Relaxed surfaces of CuPtHg2Pd2 (P4mm)

Miller indices refer to the conventional cell with roughly a = 3.0 Å, c = 10.4 Å. A slab's termination, or an adsorbate's site, needn't be the most stable one. Unless it was free, the lattice is the bulk crystal's, which may come from another functional.

A (001) slab (2 Cu, 4 Hg, 4 Pd and 2 Pt atoms), relaxed in r2SCAN with the first 6 atoms held:
12
Lattice="4.2742 0 0 0 4.2742 0 0 0 24.834" pbc="T T F"
Cu 0 0 10.502
Cu 2.137 2.137 10.502
Pt 2.137 0 11.966
Pt 0 2.137 11.966
Hg 0 0 13.898
Hg 2.137 2.137 13.898
Hg 0 0 7.293
Pd 2.137 0 9.037
Pd 0 2.137 9.037
Pd 2.137 0 15.747
Pd 0 2.137 15.747
Hg 2.137 2.137 17.511

A (001) slab (1 Cu, 2 Hg, 2 Pd and 1 Pt atoms), relaxed in r2SCAN with the first 2 atoms held:
6
Lattice="3.0223 0 0 0 3.0223 0 0 0 22.9366" pbc="T T F"
Cu 0 0 10.502
Pt 1.511 1.511 11.966
Hg 0 0 7.138
Pd 1.511 1.511 8.992
Hg 0 0 13.918
Pd 1.511 1.511 15.692

A (103) slab (5 Cu, 10 Hg, 10 Pd and 5 Pt atoms), relaxed in r2SCAN with the first 6 atoms held:
30
Lattice="3.0223 0 0 0 13.9138 0 0 0 23.8138" pbc="T T F"
Pt 1.511 10.11 11.725
Hg 0 12.561 11.838
Pd 1.511 1.072 11.929
Cu 0 8.015 11.918
Hg 0 3.496 12.019
Pd 1.511 5.896 12.089
Hg 0 2.569 7.05
Hg 0 7.426 7.245
Pt 1.511 0.143 7.329
Pd 1.511 4.95 7.437
Cu 0 11.95 7.394
Pd 1.511 9.787 7.563
Pt 1.511 12.042 9.467
Hg 0 0.664 9.596
Pd 1.511 3.061 9.635
Cu 0 9.96 9.638
Hg 0 5.493 9.721
Pd 1.511 7.848 9.776
Pt 1.511 8.179 13.999
Hg 0 10.571 14.148
Cu 0 6.076 14.175
Pd 1.511 13.019 14.229
Hg 0 1.506 14.309
Pd 1.511 3.952 14.365
Pt 1.511 6.332 16.21
Cu 0 4.248 16.441
Pd 1.511 11.099 16.434
Pd 1.511 2.051 16.561
Hg 0 8.677 16.68
Hg 0 13.486 16.784

A (110) slab (5 Cu, 10 Hg, 10 Pd and 5 Pt atoms), relaxed in r2SCAN:
30
Lattice="4.2742 0 0 0 10.554 0 0 0 22.8283" pbc="T T F"
Hg 2.137 3.318 6.87
Hg 2.137 7.255 6.851
Pd 0 5.28 7.197
Pd 0 9.126 7.235
Cu 2.137 0.072 7.253
Pt 0 1.496 7.381
Pd 2.137 5.324 9.184
Hg 0 7.177 9.2
Hg 0 3.477 9.276
Pd 2.137 9.01 9.275
Pt 2.137 1.497 9.363
Cu 0 10.521 9.387
Pt 0 1.522 11.414
Hg 2.137 3.475 11.414
Pd 0 5.347 11.414
Hg 2.137 7.154 11.414
Pd 0 8.959 11.414
Cu 2.137 10.507 11.414
Cu 0 10.521 13.441
Pt 2.137 1.497 13.465
Hg 0 3.477 13.552
Pd 2.137 5.324 13.645
Hg 0 7.177 13.629
Pd 2.137 9.01 13.553
Pt 0 1.496 15.447
Cu 2.137 0.072 15.575
Pd 0 5.28 15.631
Pd 0 9.126 15.593
Hg 2.137 3.318 15.958
Hg 2.137 7.255 15.978

A (102) slab (5 Cu, 10 Hg, 10 Pd and 5 Pt atoms), relaxed in r2SCAN with the first 10 atoms held:
30
Lattice="3.0223 0 0 0 12.1624 0 0 0 26.8252" pbc="T T F"
Pt 1.511 8.186 11.233
Cu 0 6.166 11.817
Pd 1.511 4.116 12.385
Hg 0 1.746 12.769
Pd 1.511 11.511 13.137
Hg 0 9.113 13.505
Pt 1.511 6.684 13.856
Cu 0 4.663 14.44
Pd 1.511 2.614 15.008
Hg 0 0.244 15.392
Hg 0 4.674 7.344
Pd 1.511 7.021 7.335
Pd 1.511 2.302 7.999
Hg 0 12.064 8.023
Pt 1.511 9.725 8.648
Cu 0 7.712 9.238
Pd 1.511 5.615 9.764
Hg 0 3.273 10.139
Pd 1.511 0.85 10.507
Hg 0 10.651 10.859
Pd 1.511 10.063 15.769
Hg 0 7.649 16.165
Pt 1.511 5.28 16.408
Cu 0 3.238 17.027
Pd 1.511 1.116 17.596
Pd 1.511 8.681 18.297
Hg 0 11.019 18.302
Pt 1.511 4.147 18.926
Hg 0 6.475 19.111
Cu 0 2.169 19.348

A (111) slab (5 Cu, 10 Hg, 10 Pd and 5 Pt atoms), relaxed in r2SCAN with the first 11 atoms held:
30
Lattice="4.2742 0 0 2.1371 10.7682 0 0 0 24.3763" pbc="T T F"
Hg 4.274 2.493 10.576
Pd 2.137 4.354 10.953
Hg 4.274 6.213 11.329
Pd 2.137 8.042 11.699
Cu 4.274 9.509 11.996
Pt 4.274 0.175 12.287
Hg 2.137 2.069 12.67
Pd 4.274 3.93 13.047
Hg 2.137 5.789 13.424
Pd 4.274 7.618 13.794
Cu 2.137 9.084 14.091
Hg 4.275 7.615 6.712
Pd 2.138 9.002 7.648
Cu 4.274 10.434 7.893
Hg 2.136 2.904 8.184
Pt 4.274 1.026 8.286
Pd 4.274 4.698 8.954
Hg 2.137 6.535 8.994
Pd 4.274 8.386 9.591
Cu 2.137 9.903 9.984
Pt 2.137 0.608 10.239
Pt 4.274 10.549 14.349
Hg 4.275 1.693 14.703
Pd 2.137 3.606 15.172
Pd 2.137 7.261 15.818
Hg 4.274 5.435 15.906
Cu 4.274 8.742 16.137
Pt 2.137 10.209 16.313
Pd 4.274 2.913 17.018
Hg 2.136 1.103 17.135
